Relaxed crystal structures

KBaBi (P-62m), relaxed in r2SCAN+rVV10:
{"group": "P-62m", "cell": {"a": 9.18, "c": 5.461}, "sites": [["Ba", "3f", 0.2656, 0, 0], ["K", "3g", 0.5824, 0, 0.5], ["Bi", "1b", 0, 0, 0.5], ["Bi", "2c", "1/3", "2/3", 0]]}

RbSrBi (P63/mmc), relaxed in r2SCAN+rVV10:
{"group": "P6_3/mmc", "cell": {"a": 5.995, "c": 7.338}, "sites": [["Rb", "2a", 0, 0, 0], ["Sr", "2c", "1/3", "2/3", 0.25], ["Bi", "2d", "1/3", "2/3", 0.75]]}
